Relaxed structures: Pmmn CrSBr(001) on Fd-3m ZnGa2O4(110)

3 cells of CrSBr(001) on 1 of ZnGa2O4(110), with [110] along [1-10]; the film is strained by +1.2% and −3.6% in the plane and +1.3% along its normal. The learned potential PET-MAD placed the film on the substrate, for up to three pairs of terminations. DFT then relaxed up to 6 Å on each side of the interface, with the rest of the substrate held and the rest of the film rigid, and the same atoms of each slab alone.

The interface (18 Br, 18 Cr, 28 Ga, 56 O, 18 S and 14 Zn atoms), relaxed in r2SCAN+rVV10:
152
Lattice="5.8848 0 0 0 8.3223 0 0 0 60.48" pbc="T T F"
O 2.953 4.869 7.863
O 2.944 1.288 8.243
Ga 2.947 3.179 8.286
Zn 2.944 6.181 9.257
Ga 1.605 0.915 9.645
Ga 4.281 0.913 9.648
O 1.551 2.928 9.613
O 4.336 2.924 9.618
O 1.428 7.407 9.567
O 4.459 7.407 9.568
Zn 0 3.943 9.87
O 0.002 0.962 10.752
Ga 0.002 7.223 10.825
O 2.943 1.165 11.017
Ga 2.942 3.124 11.098
O 2.942 5.07 11.128
O 0.001 5.299 11.14
Zn 0 2.032 12.463
O 1.576 3.222 12.499
O 4.307 3.221 12.499
Ga 1.485 5.237 12.481
Ga 4.399 5.237 12.48
O 1.31 7.183 12.465
O 4.574 7.184 12.466
Zn 2.942 8.228 12.539
O 2.942 5.106 13.809
O 0 5.296 13.809
Ga 2.942 3.121 13.944
Ga 0 7.282 13.944
O 0 0.945 14.078
O 2.942 1.135 14.078
Ga 1.471 1.04 15.415
Ga 4.414 1.04 15.415
O 1.605 3.026 15.415
O 4.279 3.026 15.415
Zn 0 4.161 15.415
Zn 2.942 6.242 15.415
O 1.337 7.377 15.415
O 4.548 7.377 15.415
O 0 0.945 16.752
O 2.942 1.135 16.752
Ga 2.942 3.121 16.886
Ga 0 7.282 16.886
O 2.942 5.106 17.02
O 0 5.296 17.02
Zn 2.942 0 18.357
Zn 0 2.081 18.357
O 1.605 3.216 18.357
O 4.279 3.216 18.357
Ga 1.471 5.202 18.357
Ga 4.414 5.202 18.357
O 1.337 7.187 18.357
O 4.548 7.187 18.357
O 2.942 5.106 19.694
O 0 5.296 19.694
Ga 2.942 3.121 19.829
Ga 0 7.282 19.829
O 0 0.945 19.963
O 2.942 1.135 19.963
Ga 1.471 1.04 21.3
Ga 4.414 1.04 21.3
O 1.605 3.026 21.3
O 4.279 3.026 21.3
Zn 0 4.161 21.3
Zn 2.942 6.242 21.3
O 1.337 7.377 21.3
O 4.548 7.377 21.3
O 0 0.945 22.637
O 2.942 1.135 22.637
Ga 2.942 3.121 22.771
Ga 0 7.282 22.771
O 2.942 5.106 22.905
O 0 5.296 22.905
O 1.58 3.224 24.217
O 4.302 3.221 24.216
Ga 1.483 5.233 24.234
Ga 4.403 5.235 24.234
O 1.313 7.179 24.247
O 4.575 7.183 24.25
Zn 2.943 8.235 24.179
Zn 0 2.039 24.251
Ga 2.938 3.126 25.626
O 2.947 5.077 25.583
O 0 5.294 25.578
O 2.933 1.165 25.7
Ga 0.016 7.222 25.884
O 0.015 0.963 25.96
Zn 5.875 3.951 26.873
Ga 1.599 0.913 27.075
Ga 4.282 0.913 27.056
O 4.339 2.901 27.09
O 1.569 2.969 27.123
O 1.446 7.392 27.134
O 4.479 7.414 27.141
Zn 2.972 6.172 27.414
O 2.914 1.274 28.459
Ga 2.979 3.171 28.45
O 3.165 4.874 28.808
Br 4.821 1.81 30.784
Br 0.822 4.584 30.796
Br 2.817 7.358 30.807
Cr 3.793 0.415 32.612
Cr 5.761 3.206 32.627
Cr 1.845 5.97 32.607
S 1.84 1.812 33.002
S 3.799 4.58 33.003
S 5.762 7.357 33.001
S 4.779 1.805 34.259
S 0.861 4.588 34.262
S 2.819 7.356 34.256
Cr 0.857 0.421 34.645
Cr 2.821 3.196 34.647
Cr 4.781 5.97 34.645
Br 1.839 1.808 36.463
Br 3.801 4.582 36.463
Br 5.762 7.357 36.463
Br 4.781 1.808 38.897
Br 0.858 4.582 38.897
Br 2.82 7.357 38.897
Cr 3.801 0.421 40.697
Cr 5.762 3.196 40.697
Cr 1.839 5.97 40.697
S 1.839 1.808 41.107
S 3.801 4.582 41.107
S 5.762 7.357 41.107
S 4.781 1.808 42.331
S 0.858 4.582 42.331
S 2.82 7.357 42.331
Cr 0.858 0.421 42.741
Cr 2.82 3.196 42.741
Cr 4.781 5.97 42.741
Br 1.839 1.808 44.541
Br 3.801 4.582 44.541
Br 5.762 7.357 44.541
Br 4.781 1.808 46.975
Br 0.858 4.582 46.975
Br 2.82 7.357 46.975
Cr 3.801 0.421 48.776
Cr 5.762 3.196 48.776
Cr 1.839 5.97 48.776
S 1.839 1.808 49.185
S 3.801 4.582 49.185
S 5.762 7.357 49.185
S 4.781 1.808 50.409
S 0.858 4.582 50.409
S 2.82 7.357 50.409
Cr 0.858 0.421 50.819
Cr 2.82 3.196 50.819
Cr 4.781 5.97 50.819
Br 1.839 1.808 52.619
Br 3.801 4.582 52.619
Br 5.762 7.357 52.619

The strained slab of Pmmn CrSBr(001) alone (18 Br, 18 Cr and 18 S atoms), relaxed in r2SCAN+rVV10:
54
Lattice="5.8848 0 0 0 8.3223 0 0 0 35.84" pbc="T T F"
Br 4.782 1.808 7.003
Br 0.859 4.582 7.003
Br 2.82 7.356 7.003
Cr 3.801 0.421 8.822
Cr 5.763 3.195 8.822
Cr 1.839 5.969 8.822
S 1.839 1.808 9.214
S 3.801 4.582 9.214
S 5.763 7.356 9.214
S 4.782 1.808 10.462
S 0.859 4.582 10.462
S 2.82 7.356 10.462
Cr 0.859 0.421 10.851
Cr 2.82 3.195 10.851
Cr 4.782 5.969 10.851
Br 1.84 1.808 12.664
Br 3.802 4.582 12.664
Br 5.763 7.356 12.664
Br 4.782 1.808 15.098
Br 0.859 4.582 15.098
Br 2.821 7.356 15.098
Cr 3.802 0.42 16.898
Cr 5.763 3.195 16.898
Cr 1.84 5.969 16.898
S 1.84 1.808 17.308
S 3.802 4.582 17.308
S 5.763 7.356 17.308
S 4.782 1.808 18.532
S 0.859 4.582 18.532
S 2.821 7.356 18.532
Cr 0.859 0.42 18.942
Cr 2.821 3.195 18.942
Cr 4.782 5.969 18.942
Br 1.84 1.808 20.742
Br 3.802 4.582 20.742
Br 5.763 7.356 20.742
Br 4.782 1.808 23.176
Br 0.859 4.582 23.176
Br 2.821 7.356 23.176
Cr 3.802 0.42 24.977
Cr 5.763 3.195 24.977
Cr 1.84 5.969 24.977
S 1.84 1.808 25.386
S 3.802 4.582 25.386
S 5.763 7.356 25.386
S 4.782 1.808 26.61
S 0.859 4.582 26.61
S 2.821 7.356 26.61
Cr 0.859 0.42 27.02
Cr 2.821 3.195 27.02
Cr 4.782 5.969 27.02
Br 1.84 1.808 28.82
Br 3.802 4.582 28.82
Br 5.763 7.356 28.82
